Relaxed surfaces of GaNTi3 (Pm-3m)

Miller indices refer to the conventional cell with roughly a = 4.1 Å. A slab's termination, or an adsorbate's site, needn't be the most stable one. Unless it was free, the lattice is the bulk crystal's, which may come from another functional.

A (100) slab (4 Ga, 4 N and 12 Ti atoms), relaxed in r2SCAN with the first 10 atoms held:
20
Lattice="4.0918 0 0 0 4.0918 0 0 0 29.0211" pbc="T T F"
Ga 0 0 11.442
Ti 2.046 2.046 11.442
Ti 2.046 0 13.488
Ti 0 2.046 13.488
N 2.046 2.046 13.488
Ga 0 0 15.534
Ti 2.046 2.046 15.534
Ti 2.046 0 17.579
Ti 0 2.046 17.579
N 2.046 2.046 17.579
Ti 2.046 2.046 7.392
Ga 0 0 7.47
N 2.046 2.046 9.374
Ti 2.046 0 9.472
Ti 0 2.046 9.472
Ga 0 0 19.643
Ti 2.046 2.046 19.62
Ti 2.046 0 21.482
Ti 0 2.046 21.482
N 2.046 2.046 21.817

A (110) slab (5 Ga, 5 N and 15 Ti atoms), relaxed in r2SCAN with the first 13 atoms held:
25
Lattice="4.0918 0 0 0 5.7866 0 0 0 29.1665" pbc="T T F"
Ga 0 0 11.69
Ti 0 2.893 11.69
N 2.046 2.893 11.69
Ti 2.046 1.447 13.137
Ti 2.046 4.34 13.137
Ti 0 0 14.583
N 2.046 0 14.583
Ga 0 2.893 14.583
Ti 2.046 1.447 16.03
Ti 2.046 4.34 16.03
Ga 0 0 17.477
Ti 0 2.893 17.477
N 2.046 2.893 17.477
Ti 2.046 1.531 7.749
N 2.046 5.676 8.685
Ga 0 2.686 8.916
Ti 0 5.588 8.877
Ti 2.046 4.154 10.052
Ti 2.046 1.273 10.37
Ti 2.046 1.273 18.796
Ti 2.046 4.154 19.115
Ga 0 2.686 20.251
Ti 0 5.588 20.29
N 2.046 5.676 20.481
Ti 2.046 1.531 21.417
